Relaxed structures: Fm-3m Co2FeAl(100) on Pnnm CaCl2(010)

3 cells of Co2FeAl(100) on 2 of CaCl2(010), with [011] along [001]; the film is strained by +3.8% and +3.6% in the plane and −4.1% along its normal. The learned potential PET-MAD placed the film on the substrate, for up to three pairs of terminations. DFT then relaxed up to 6 Å on each side of the interface, with the rest of the substrate held and the rest of the film rigid, and the same atoms of each slab alone.

The interface (15 Al, 12 Ca, 24 Cl, 30 Co and 15 Fe atoms), relaxed in r2SCAN+rVV10:
96
Lattice="4.1424 0 0 0 12.407 0 0 0 46.08" pbc="T T F"
Cl 0.005 4.192 6.957
Cl 0.005 10.395 6.957
Ca 2.074 3.147 8.242
Ca 2.074 9.351 8.242
Cl 0.004 1.544 9.198
Cl 0.004 7.747 9.198
Cl 2.073 4.706 10.445
Cl 2.073 10.91 10.445
Ca 0 0 11.436
Ca 0 6.204 11.436
Cl 2.071 1.423 12.509
Cl 2.071 7.627 12.509
Cl 0 4.525 13.584
Cl 0 10.728 13.584
Ca 2.071 3.102 14.664
Ca 2.071 9.305 14.664
Cl 0 1.679 15.745
Cl 0 7.882 15.745
Cl 2.071 4.78 16.819
Cl 2.071 10.984 16.819
Ca 0 0 17.9
Ca 0 6.204 17.9
Cl 2.071 1.423 18.98
Cl 2.071 7.627 18.98
Cl 0 4.525 20.055
Cl 0 10.728 20.055
Ca 2.076 3.093 21.124
Ca 2.064 9.308 21.131
Cl 4.126 7.848 22.142
Cl 0.01 1.634 22.153
Cl 2 4.801 23.266
Cl 2.122 10.994 23.319
Ca 4.054 6.202 24.336
Ca 0.067 0.016 24.381
Cl 2.121 1.773 25.122
Cl 1.989 7.915 25.129
Co 0.888 2.945 27.026
Co 2.952 9.18 27.046
Co 3.011 0.875 27.081
Co 1.214 6.756 27.098
Co 0.863 10.837 27.09
Co 3.332 4.928 27.168
Fe 0.92 0.7 28.41
Al 3.003 11.161 28.426
Al 3.073 2.843 28.507
Fe 1.124 4.88 28.496
Al 3.205 6.977 28.48
Fe 0.997 8.979 28.492
Co 3.046 0.75 29.804
Co 1.018 2.797 29.804
Co 3.152 4.893 29.849
Co 1.082 6.941 29.83
Co 3.071 9.032 29.805
Co 0.971 11.081 29.822
Al 1 0.743 31.194
Fe 3.092 2.807 31.201
Al 1.048 4.868 31.211
Fe 3.119 6.958 31.205
Al 1.01 9.02 31.207
Fe 3.069 11.086 31.189
Co 3.092 0.745 32.571
Co 1.021 2.813 32.571
Co 3.092 4.881 32.571
Co 1.021 6.949 32.571
Co 3.092 9.017 32.571
Co 1.021 11.085 32.571
Fe 1.021 0.745 33.924
Al 3.092 2.813 33.924
Fe 1.021 4.881 33.924
Al 3.092 6.949 33.924
Fe 1.021 9.017 33.924
Al 3.092 11.085 33.924
Co 3.092 0.745 35.277
Co 1.021 2.813 35.277
Co 3.092 4.881 35.277
Co 1.021 6.949 35.277
Co 3.092 9.017 35.277
Co 1.021 11.085 35.277
Al 1.021 0.745 36.63
Fe 3.092 2.813 36.63
Al 1.021 4.881 36.63
Fe 3.092 6.949 36.63
Al 1.021 9.017 36.63
Fe 3.092 11.085 36.63
Co 3.092 0.745 37.984
Co 1.021 2.813 37.984
Co 3.092 4.881 37.984
Co 1.021 6.949 37.984
Co 3.092 9.017 37.984
Co 1.021 11.085 37.984
Fe 1.021 0.745 39.337
Al 3.092 2.813 39.337
Fe 1.021 4.881 39.337
Al 3.092 6.949 39.337
Fe 1.021 9.017 39.337
Al 3.092 11.085 39.337

The strained slab of Fm-3m Co2FeAl(100) alone (15 Al, 30 Co and 15 Fe atoms), relaxed in r2SCAN+rVV10:
60
Lattice="4.1424 0 0 0 12.407 0 0 0 25.6" pbc="T T F"
Co 3.272 0.611 6.527
Co 3.272 4.747 6.527
Co 3.272 8.883 6.527
Co 1.2 2.675 6.615
Co 1.2 6.811 6.615
Co 1.2 10.947 6.615
Fe 1.201 0.609 7.989
Al 3.272 2.677 8.002
Fe 1.201 4.744 7.989
Al 3.272 6.813 8.002
Fe 1.201 8.88 7.989
Al 3.272 10.949 8.002
Co 3.272 0.609 9.366
Co 1.2 2.677 9.376
Co 3.272 4.745 9.366
Co 1.2 6.812 9.376
Co 3.272 8.881 9.366
Co 1.2 10.948 9.376
Al 1.2 0.609 10.748
Fe 3.272 2.677 10.743
Al 1.2 4.745 10.748
Fe 3.272 6.813 10.743
Al 1.2 8.88 10.748
Fe 3.272 10.948 10.743
Co 3.272 0.609 12.123
Co 1.2 2.677 12.123
Co 3.272 4.745 12.123
Co 1.2 6.813 12.123
Co 3.272 8.88 12.123
Co 1.2 10.948 12.123
Fe 1.2 0.609 13.477
Al 3.272 2.677 13.477
Fe 1.2 4.745 13.477
Al 3.272 6.813 13.477
Fe 1.2 8.88 13.477
Al 3.272 10.948 13.477
Co 3.272 0.609 14.83
Co 1.2 2.677 14.83
Co 3.272 4.745 14.83
Co 1.2 6.813 14.83
Co 3.272 8.88 14.83
Co 1.2 10.948 14.83
Al 1.2 0.609 16.183
Fe 3.272 2.677 16.183
Al 1.2 4.745 16.183
Fe 3.272 6.813 16.183
Al 1.2 8.88 16.183
Fe 3.272 10.948 16.183
Co 3.272 0.609 17.536
Co 1.2 2.677 17.536
Co 3.272 4.745 17.536
Co 1.2 6.813 17.536
Co 3.272 8.88 17.536
Co 1.2 10.948 17.536
Fe 1.2 0.609 18.89
Al 3.272 2.677 18.89
Fe 1.2 4.745 18.89
Al 3.272 6.813 18.89
Fe 1.2 8.88 18.89
Al 3.272 10.948 18.89

The interface (15 Al, 12 Ca, 24 Cl, 30 Co and 15 Fe atoms), relaxed in r2SCAN+rVV10:
96
Lattice="4.1424 0 0 0 12.407 0 0 0 46.08" pbc="T T F"
Cl 0.005 4.192 6.695
Cl 0.005 10.395 6.695
Ca 2.074 3.147 7.98
Ca 2.074 9.351 7.98
Cl 0.004 1.544 8.936
Cl 0.004 7.747 8.936
Cl 2.073 4.706 10.184
Cl 2.073 10.91 10.184
Ca 0 0 11.174
Ca 0 6.204 11.174
Cl 2.071 1.423 12.247
Cl 2.071 7.627 12.247
Cl 0 4.525 13.322
Cl 0 10.728 13.322
Ca 2.071 3.102 14.402
Ca 2.071 9.305 14.402
Cl 0 1.679 15.483
Cl 0 7.882 15.483
Cl 2.071 4.78 16.558
Cl 2.071 10.984 16.558
Ca 0 0 17.638
Ca 0 6.204 17.638
Cl 2.071 1.423 18.719
Cl 2.071 7.627 18.719
Cl 0 4.525 19.793
Cl 0 10.728 19.793
Ca 2.066 3.081 20.82
Ca 2.064 9.317 20.912
Cl 4.132 1.56 21.744
Cl 4.13 7.852 21.916
Cl 2.035 4.753 22.931
Cl 2.046 10.965 23.205
Ca 4.101 6.096 24.042
Ca 4.114 0.183 24.052
Cl 2.032 1.855 24.774
Cl 2.025 7.575 24.907
Fe 1.94 2.382 27.279
Al 4.014 4.518 27.261
Fe 1.937 6.628 27.297
Al 4.007 0.33 27.369
Al 4 8.702 27.403
Fe 1.925 10.746 27.428
Co 1.94 4.511 28.527
Co 1.935 0.389 28.635
Co 4.009 2.445 28.554
Co 4.006 6.589 28.553
Co 1.927 8.651 28.623
Co 3.999 10.719 28.642
Al 1.935 2.471 30.019
Fe 4.009 4.514 30.028
Al 1.935 6.563 30.018
Fe 4.004 0.396 30.079
Fe 4.004 8.64 30.085
Al 1.93 10.723 30.076
Co 1.932 0.394 31.391
Co 4.005 2.455 31.373
Co 1.933 4.516 31.371
Co 4.004 6.576 31.37
Co 1.93 8.639 31.383
Co 4.002 10.719 31.389
Al 4.002 0.38 32.781
Fe 1.931 2.447 32.781
Al 4.002 4.515 32.781
Fe 1.931 6.583 32.781
Al 4.002 8.651 32.781
Fe 1.931 10.719 32.781
Co 1.931 0.38 34.134
Co 4.002 2.447 34.134
Co 1.931 4.515 34.134
Co 4.002 6.583 34.134
Co 1.931 8.651 34.134
Co 4.002 10.719 34.134
Fe 4.002 0.38 35.488
Al 1.931 2.447 35.488
Fe 4.002 4.515 35.488
Al 1.931 6.583 35.488
Fe 4.002 8.651 35.488
Al 1.931 10.719 35.488
Co 1.931 0.38 36.841
Co 4.002 2.447 36.841
Co 1.931 4.515 36.841
Co 4.002 6.583 36.841
Co 1.931 8.651 36.841
Co 4.002 10.719 36.841
Al 4.002 0.38 38.194
Fe 1.931 2.447 38.194
Al 4.002 4.515 38.194
Fe 1.931 6.583 38.194
Al 4.002 8.651 38.194
Fe 1.931 10.719 38.194
Co 1.931 0.38 39.547
Co 4.002 2.447 39.547
Co 1.931 4.515 39.547
Co 4.002 6.583 39.547
Co 1.931 8.651 39.547
Co 4.002 10.719 39.547

The strained slab of Fm-3m Co2FeAl(100) alone (15 Al, 30 Co and 15 Fe atoms), relaxed in r2SCAN+rVV10:
60
Lattice="4.1424 0 0 0 12.407 0 0 0 25.6" pbc="T T F"
Al 3.938 0.358 6.643
Al 3.938 4.494 6.643
Al 3.938 8.629 6.643
Fe 1.867 2.426 6.718
Fe 1.867 6.562 6.718
Fe 1.867 10.697 6.718
Co 1.867 0.358 7.922
Co 3.938 2.426 7.922
Co 1.867 4.494 7.922
Co 3.938 6.561 7.922
Co 1.867 8.63 7.922
Co 3.938 10.697 7.922
Fe 3.938 0.358 9.4
Al 1.867 2.426 9.386
Fe 3.938 4.494 9.4
Al 1.867 6.562 9.386
Fe 3.938 8.629 9.4
Al 1.867 10.697 9.386
Co 1.867 0.358 10.722
Co 3.938 2.426 10.722
Co 1.867 4.494 10.722
Co 3.938 6.562 10.722
Co 1.867 8.63 10.722
Co 3.938 10.697 10.722
Al 3.938 0.358 12.123
Fe 1.867 2.426 12.123
Al 3.938 4.494 12.123
Fe 1.867 6.562 12.123
Al 3.938 8.63 12.123
Fe 1.867 10.697 12.123
Co 1.867 0.358 13.477
Co 3.938 2.426 13.477
Co 1.867 4.494 13.477
Co 3.938 6.562 13.477
Co 1.867 8.63 13.477
Co 3.938 10.697 13.477
Fe 3.938 0.358 14.83
Al 1.867 2.426 14.83
Fe 3.938 4.494 14.83
Al 1.867 6.562 14.83
Fe 3.938 8.63 14.83
Al 1.867 10.697 14.83
Co 1.867 0.358 16.183
Co 3.938 2.426 16.183
Co 1.867 4.494 16.183
Co 3.938 6.562 16.183
Co 1.867 8.63 16.183
Co 3.938 10.697 16.183
Al 3.938 0.358 17.536
Fe 1.867 2.426 17.536
Al 3.938 4.494 17.536
Fe 1.867 6.562 17.536
Al 3.938 8.63 17.536
Fe 1.867 10.697 17.536
Co 1.867 0.358 18.89
Co 3.938 2.426 18.89
Co 1.867 4.494 18.89
Co 3.938 6.562 18.89
Co 1.867 8.63 18.89
Co 3.938 10.697 18.89
